Relaxed structures from a DFT study of SiHOC(CH3)(CHC(CH3)(O)) adsorbed on Mo(321)

They can include metastable forms and reference structures, such as a clean host or a free molecule. Learned potentials proposed many of the starting structures, and made any amorphous part.

A slab (C5H8Mo66O2Si), relaxed in rev-vdW-DF2 with the first 30 atoms held:
82
Lattice="9.9571 0 0 -1.9914 11.1768 0 0 0 25" pbc="T T F"
Mo 0 0 6
Mo 7.966 1.863 6
Mo 5.974 3.726 6
Mo 3.983 5.588 6
Mo 1.991 7.451 6
Mo 0 9.314 6
Mo 2.987 0.532 6.841
Mo 0.996 2.395 6.841
Mo 8.961 4.258 6.841
Mo 6.97 6.121 6.841
Mo 4.978 7.983 6.841
Mo 2.987 9.846 6.841
Mo 5.974 1.065 7.683
Mo 3.983 2.927 7.683
Mo 1.991 4.79 7.683
Mo 0 6.653 7.683
Mo 7.966 8.516 7.683
Mo 5.974 10.379 7.683
Mo 8.961 1.597 8.525
Mo 6.97 3.46 8.525
Mo 4.978 5.322 8.525
Mo 2.987 7.185 8.525
Mo 0.996 9.048 8.525
Mo -0.996 10.911 8.525
Mo 3.983 0.266 9.366
Mo 1.991 2.129 9.366
Mo 0 3.992 9.366
Mo 7.966 5.854 9.366
Mo 5.974 7.717 9.366
Mo 3.983 9.58 9.366
Mo 6.995 0.79 10.205
Mo 4.974 2.664 10.201
Mo 3.004 4.51 10.226
Mo 1.02 6.395 10.22
Mo -0.969 8.243 10.214
Mo 6.988 10.109 10.219
Mo 6.003 5.032 11.04
Mo 0.053 1.314 11.076
Mo 7.998 3.178 11.066
Mo 4.027 6.887 11.08
Mo 2.037 8.762 11.067
Mo 0.047 10.623 11.063
Mo 2.998 1.857 11.928
Mo 1.039 3.73 11.865
Mo -0.958 5.556 11.902
Mo 7.009 7.402 11.923
Mo 5.017 9.3 11.913
Mo 3.023 11.139 11.858
Mo 5.949 2.358 12.674
Mo 2.001 6.12 12.744
Mo 8.011 0.513 12.786
Mo 0.018 7.978 12.776
Mo 8.006 9.825 12.76
Mo 3.988 4.285 12.863
Mo 0.988 1.053 13.473
Mo 8.96 2.898 13.522
Mo 5.007 6.73 13.512
Mo 2.962 8.56 13.494
Mo 1.022 10.395 13.493
Mo 6.913 4.729 13.622
Mo -0.042 5.296 14.185
Mo 7.943 7.187 14.235
Mo 5.965 9.044 14.249
Mo 4.025 1.565 14.252
Mo 2.003 3.512 14.311
Mo 4.046 10.929 14.309
Si 6.986 2.121 14.961
C 5.079 4.916 15.143
C 3.73 4.27 15.416
H 4.933 6.003 15.454
O 3.591 2.909 15.746
H 6.672 0.715 15.823
C 6.357 4.479 15.779
O 6.43 3.136 16.214
H 2.883 6.139 16.192
H 1.836 4.708 16.434
C 2.898 5.065 16.418
H 6.887 6.45 16.556
C 6.955 5.381 16.838
H 8.01 5.12 17.01
H 3.285 4.878 17.437
H 6.414 5.259 17.796

A slab (C5H8Mo66O2Si), relaxed in rev-vdW-DF2 with the first 30 atoms held:
82
Lattice="9.9571 0 0 -1.9914 11.1768 0 0 0 25" pbc="T T F"
Mo 0 0 6
Mo 7.966 1.863 6
Mo 5.974 3.726 6
Mo 3.983 5.588 6
Mo 1.991 7.451 6
Mo 0 9.314 6
Mo 2.987 0.532 6.841
Mo 0.996 2.395 6.841
Mo 8.961 4.258 6.841
Mo 6.97 6.121 6.841
Mo 4.978 7.983 6.841
Mo 2.987 9.846 6.841
Mo 5.974 1.065 7.683
Mo 3.983 2.927 7.683
Mo 1.991 4.79 7.683
Mo 0 6.653 7.683
Mo 7.966 8.516 7.683
Mo 5.974 10.379 7.683
Mo 8.961 1.597 8.525
Mo 6.97 3.46 8.525
Mo 4.978 5.322 8.525
Mo 2.987 7.185 8.525
Mo 0.996 9.048 8.525
Mo -0.996 10.911 8.525
Mo 3.983 0.266 9.366
Mo 1.991 2.129 9.366
Mo 0 3.992 9.366
Mo 7.966 5.854 9.366
Mo 5.974 7.717 9.366
Mo 3.983 9.58 9.366
Mo 6.985 0.785 10.227
Mo 4.991 2.655 10.193
Mo 3.009 4.524 10.215
Mo 1.015 6.388 10.211
Mo -0.976 8.25 10.217
Mo 6.985 10.108 10.223
Mo 8.009 3.163 11.036
Mo 0.034 1.31 11.072
Mo 6.021 5.025 11.076
Mo 4.028 6.902 11.065
Mo 2.028 8.764 11.069
Mo 0.039 10.626 11.067
Mo 4.987 0.002 11.899
Mo 2.994 1.86 11.872
Mo 1.028 3.726 11.891
Mo -0.96 5.561 11.916
Mo 7.008 7.426 11.891
Mo 5.007 9.3 11.939
Mo 5.94 2.364 12.737
Mo 7.984 0.492 12.784
Mo 3.979 4.233 12.751
Mo 2.01 6.114 12.764
Mo 0.021 7.975 12.764
Mo 7.98 9.818 12.793
Mo 1.029 1.077 13.47
Mo 6.93 4.811 13.506
Mo 4.965 6.678 13.478
Mo 2.957 8.532 13.466
Mo 0.996 10.446 13.48
Mo 8.971 2.92 13.551
Mo 1.958 3.471 14.185
Mo -0.018 5.34 14.241
Mo 7.947 7.141 14.227
Mo 6.008 8.969 14.293
Mo 4.057 1.592 14.36
Mo 3.864 10.839 14.428
Si 7.12 2.058 14.892
H 8.603 2.738 15.378
O 5.351 10.129 15.941
H 3.757 2.657 16.065
C 5.333 1.024 16.344
O 6.598 1.702 16.464
H 4.389 7.656 16.458
C 4.202 9.799 16.582
C 4.208 1.907 16.833
C 3.248 10.799 16.752
H 3.362 1.346 17.248
C 4.066 8.431 17.173
H 2.282 10.481 17.153
H 3.029 8.227 17.471
H 4.605 2.615 17.576
H 4.711 8.358 18.065

A slab (C5H8Mo66O2Si), relaxed in rev-vdW-DF2 with the first 30 atoms held:
82
Lattice="9.9571 0 0 -1.9914 11.1768 0 0 0 25" pbc="T T F"
Mo 0 0 6
Mo 7.966 1.863 6
Mo 5.974 3.726 6
Mo 3.983 5.588 6
Mo 1.991 7.451 6
Mo 0 9.314 6
Mo 2.987 0.532 6.841
Mo 0.996 2.395 6.841
Mo 8.961 4.258 6.841
Mo 6.97 6.121 6.841
Mo 4.978 7.983 6.841
Mo 2.987 9.846 6.841
Mo 5.974 1.065 7.683
Mo 3.983 2.927 7.683
Mo 1.991 4.79 7.683
Mo 0 6.653 7.683
Mo 7.966 8.516 7.683
Mo 5.974 10.379 7.683
Mo 8.961 1.597 8.525
Mo 6.97 3.46 8.525
Mo 4.978 5.322 8.525
Mo 2.987 7.185 8.525
Mo 0.996 9.048 8.525
Mo -0.996 10.911 8.525
Mo 3.983 0.266 9.366
Mo 1.991 2.129 9.366
Mo 0 3.992 9.366
Mo 7.966 5.854 9.366
Mo 5.974 7.717 9.366
Mo 3.983 9.58 9.366
Mo 6.994 0.778 10.207
Mo 4.981 2.66 10.188
Mo 3.011 4.52 10.213
Mo 1.016 6.393 10.217
Mo -0.974 8.236 10.21
Mo 6.985 10.109 10.221
Mo 0.054 1.312 11.067
Mo 8.002 3.176 11.054
Mo 6.003 5.05 11.06
Mo 4.029 6.889 11.08
Mo 2.036 8.761 11.066
Mo 0.044 10.624 11.072
Mo 3.024 1.855 11.925
Mo 1.044 3.722 11.868
Mo -0.972 5.556 11.909
Mo 7.019 7.434 11.919
Mo 5.013 9.255 11.933
Mo 3.019 11.141 11.874
Mo 5.986 2.381 12.637
Mo 1.987 6.123 12.734
Mo 8.016 0.481 12.787
Mo 4.017 4.287 12.767
Mo 0.019 8.001 12.779
Mo 8.011 9.841 12.764
Mo 1.003 1.082 13.505
Mo 8.949 2.863 13.509
Mo 2.949 8.542 13.488
Mo 1.045 10.423 13.504
Mo 6.988 4.771 13.629
Mo 4.968 6.591 13.649
Mo 4.069 1.651 14.238
Mo 1.828 3.479 14.219
Mo -0.017 5.293 14.207
Mo 7.993 7.259 14.222
Mo 5.951 9.01 14.242
Mo 4.011 10.929 14.303
Si 6.962 2.072 14.929
O 3.806 3.844 14.927
C 4.245 5.131 15.378
C 5.651 5.307 15.66
H 6.726 0.632 15.798
C 6.737 4.37 15.884
H 2.261 5.782 15.959
H 5.831 6.278 16.149
O 6.416 3.028 16.226
C 3.281 5.725 16.38
H 8.092 5.925 16.619
H 8.751 4.254 16.669
H 3.579 6.748 16.652
C 7.84 4.863 16.802
H 3.261 5.103 17.294
H 7.521 4.768 17.857

A slab (C5H8Mo66O2Si), relaxed in rev-vdW-DF2 with the first 30 atoms held:
82
Lattice="9.9571 0 0 -1.9914 11.1768 0 0 0 25" pbc="T T F"
Mo 0 0 6
Mo 7.966 1.863 6
Mo 5.974 3.726 6
Mo 3.983 5.588 6
Mo 1.991 7.451 6
Mo 0 9.314 6
Mo 2.987 0.532 6.841
Mo 0.996 2.395 6.841
Mo 8.961 4.258 6.841
Mo 6.97 6.121 6.841
Mo 4.978 7.983 6.841
Mo 2.987 9.846 6.841
Mo 5.974 1.065 7.683
Mo 3.983 2.927 7.683
Mo 1.991 4.79 7.683
Mo 0 6.653 7.683
Mo 7.966 8.516 7.683
Mo 5.974 10.379 7.683
Mo 8.961 1.597 8.525
Mo 6.97 3.46 8.525
Mo 4.978 5.322 8.525
Mo 2.987 7.185 8.525
Mo 0.996 9.048 8.525
Mo -0.996 10.911 8.525
Mo 3.983 0.266 9.366
Mo 1.991 2.129 9.366
Mo 0 3.992 9.366
Mo 7.966 5.854 9.366
Mo 5.974 7.717 9.366
Mo 3.983 9.58 9.366
Mo 6.991 0.791 10.219
Mo 4.999 2.646 10.228
Mo 3.011 4.513 10.211
Mo 1.006 6.38 10.186
Mo -0.975 8.246 10.221
Mo 6.987 10.112 10.217
Mo 0.051 1.301 11.08
Mo 8.002 3.167 11.067
Mo 6.018 5.029 11.066
Mo 4.015 6.911 11.067
Mo 2.029 8.765 11.065
Mo 0.039 10.62 11.056
Mo 3.013 1.833 11.926
Mo 1.036 3.703 11.876
Mo -0.971 5.564 11.892
Mo 7.032 7.437 11.881
Mo 5.036 9.294 11.911
Mo 3.013 11.131 11.917
Mo 1.964 6.109 12.68
Mo 0.036 8.006 12.733
Mo 8.007 0.528 12.778
Mo 5.996 2.334 12.796
Mo 4.046 4.239 12.787
Mo 8.007 9.838 12.773
Mo 0.972 1.102 13.482
Mo 8.962 2.965 13.488
Mo 6.957 4.77 13.488
Mo 4.983 6.633 13.502
Mo 1.005 10.366 13.543
Mo 2.959 8.436 13.671
Mo -0.062 5.327 14.217
Mo 7.948 7.141 14.2
Mo 5.983 9.022 14.218
Mo 3.891 1.651 14.275
Mo 2.071 3.485 14.309
Mo 4.011 10.819 14.278
Si 3 5.846 14.954
O 1.826 11.064 15.488
H 2.768 4.412 15.808
C 2.306 8.132 15.851
H 0.244 7.507 15.965
C 3.254 9.208 16.127
H 0.441 9.27 16.119
C 2.958 10.614 16.19
O 2.766 6.842 16.303
C 0.896 8.305 16.376
H 4.153 8.898 16.675
H 5.425 1.37 17.041
C 5.382 0.309 17.336
H 0.908 8.195 17.477
H 6.379 0.011 17.689
H 4.676 0.215 18.181
